Relaxed point defects in Hf2Al3C4 (P63/mmc)

Each is one defect in a periodic cell, named by the atoms that it adds and removes. Nearby atoms may have rearranged, and its site needn't be the most stable one. Unless it was free, the lattice is the bulk crystal's, which may come from another functional.

One interstitial F atom (Al42C56FHf28), relaxed in PBEsol with the lattice free:
127
Lattice="6.6353 5.7463 0 1.6588 -8.6195 0 0 0 -22.0524" pbc="T T T"
C 3.324 -5.749 -22.05
C 1.672 -2.87 -22.028
C 4.984 -2.874 -22.028
C 0.012 0.006 -22.05
C 3.332 -0.004 -22.028
C 6.652 -0.004 -22.05
C 4.988 2.873 -22.026
Hf 1.669 -4.794 -20.784
Hf 4.984 -4.795 -20.765
Hf 3.329 -1.916 -20.758
Hf 6.653 -1.915 -20.784
Hf 1.667 0.962 -20.784
Hf 4.996 0.957 -20.765
Hf 6.644 3.838 -20.765
C 1.671 -6.704 -19.314
C 6.653 -3.834 -19.272
C 3.329 1.922 -19.272
C 6.642 1.911 -19.272
C 3.327 -3.841 -19.226
C 1.663 -0.951 -19.226
C 4.998 -0.955 -19.226
Al 3.311 -5.78 -18.556
Al 1.65 -2.885 -18.57
Al 5.008 -2.885 -18.57
Al 8.286 -2.841 -18.556
Al 3.33 0.023 -18.57
Al 6.685 0.001 -18.556
Al 4.988 2.873 -18.555
Al 3.329 -3.832 -16.647
C 1.671 -2.873 -16.552
C 4.987 -2.873 -16.552
Al 1.67 -0.957 -16.647
Al 4.989 -0.958 -16.647
C 3.33 -0.001 -16.552
C 3.328 -5.747 -16.544
Al 6.647 -3.83 -16.521
C 0.012 0.001 -16.544
C 6.648 -0.001 -16.544
Al 3.329 1.915 -16.521
Al 6.648 1.915 -16.521
C 4.988 2.873 -16.543
Al 1.671 -6.704 -16.392
Al 3.352 -5.713 -14.53
Al 1.69 -2.862 -14.543
Al 4.969 -2.862 -14.543
Al 0.03 -0.036 -14.53
Al 3.33 -0.022 -14.543
Al 6.607 0.002 -14.53
Al 4.988 2.873 -14.527
C 1.671 -6.704 -13.892
C 3.331 -3.821 -13.797
C 6.641 -3.829 -13.837
C 1.678 -0.965 -13.797
C 4.978 -0.961 -13.797
C 3.331 1.909 -13.837
C 6.651 1.919 -13.837
Hf 1.672 -4.785 -12.338
Hf 4.992 -4.781 -12.314
Hf 3.329 -1.916 -12.307
Hf 6.642 -1.916 -12.338
Hf 1.673 0.954 -12.338
Hf 4.98 0.957 -12.314
Hf 6.651 3.824 -12.314
C 3.335 -5.743 -11.065
C 1.67 -2.87 -11.051
C 4.986 -2.875 -11.051
C 0.012 -0.007 -11.065
C 3.332 -0.001 -11.051
C 6.641 0.003 -11.065
C 4.988 2.873 -11.039
Hf 1.671 -6.704 -9.838
Hf 3.32 -3.839 -9.759
Hf 6.653 -3.816 -9.768
Hf 5 -0.962 -9.759
Hf 1.668 -0.946 -9.759
Hf 3.313 1.913 -9.768
Hf 6.657 1.902 -9.768
C 1.671 -4.735 -8.409
C 6.6 -1.943 -8.409
C 1.717 0.931 -8.409
C 4.966 -4.792 -8.207
C 3.329 -1.916 -8.23
C 5.002 0.94 -8.207
C 6.656 3.852 -8.207
Al 4.988 2.873 -7.565
Al 1.67 -8.536 -7.518
Al 3.257 -5.789 -7.518
Al 1.677 -2.922 -7.543
Al 5.027 -2.843 -7.543
Al 3.284 0.018 -7.543
Al 6.72 -0.042 -7.518
F 1.671 -6.704 -6.926
Al 5.002 -4.773 -5.642
Al 3.329 -1.916 -5.6
Al 4.968 0.962 -5.642
Al 6.654 3.811 -5.642
C 1.678 -2.889 -5.51
C 4.998 -2.859 -5.51
C 3.312 0.001 -5.51
C 4.988 2.873 -5.52
C 3.375 -5.723 -5.444
C 0.009 -0.051 -5.444
C 6.604 0.028 -5.444
Al 1.674 -4.802 -5.268
Al 6.657 -1.907 -5.268
Al 1.658 0.961 -5.268
Al 3.404 -5.708 -3.456
Al 4.943 -2.908 -3.483
Al 1.663 -2.817 -3.483
Al 3.381 -0.022 -3.483
Al 6.576 0.045 -3.456
Al 4.988 2.873 -3.502
Al 6.643 5.662 -3.456
C 1.673 -4.774 -2.83
C 6.633 -1.921 -2.83
C 1.682 0.948 -2.83
C 5.017 -4.782 -2.696
C 3.329 -1.916 -2.732
C 4.968 0.979 -2.696
C 6.638 3.802 -2.696
Hf 1.671 -6.704 -1.29
Hf 6.638 -3.842 -1.252
Hf 3.343 1.913 -1.252
Hf 6.642 1.929 -1.252
Hf 3.329 -3.823 -1.246
Hf 1.678 -0.961 -1.246
Hf 4.981 -0.963 -1.246
